Relaxed surfaces of N4Ti6Au3 (P-31m)

Miller indices refer to the conventional cell with roughly a = 5.2 Å, c = 13.9 Å. A slab's termination, or an adsorbate's site, needn't be the most stable one. Unless it was free, the lattice is the bulk crystal's, which may come from another functional.

A (0001) slab (6 Au, 8 N and 12 Ti atoms), relaxed in r2SCAN:
26
Lattice="5.2279 0 0 -2.6139 4.5275 0 0 0 26.1305" pbc="T T F"
Au 3.5 0 7.369
Au 0.864 1.496 7.369
Au -1.75 3.031 7.369
Ti 2.614 1.509 9.48
Ti 0 3.018 9.48
Ti 0 0 9.572
N 1.74 0 10.625
N -0.87 1.507 10.625
N 1.744 3.02 10.625
Ti 3.403 0 11.819
Ti 0.912 1.58 11.819
Ti -1.702 2.948 11.819
N 2.614 1.509 13.065
N 0 3.018 13.065
Ti 1.824 0 14.311
Ti -0.912 1.58 14.311
Ti 1.702 2.948 14.311
N 3.487 0 15.506
N 0.87 1.507 15.506
N -1.744 3.02 15.506
Ti 0 0 16.558
Ti 2.614 1.509 16.65
Ti 0 3.018 16.65
Au 1.728 0 18.761
Au -0.864 1.496 18.761
Au 1.75 3.031 18.761
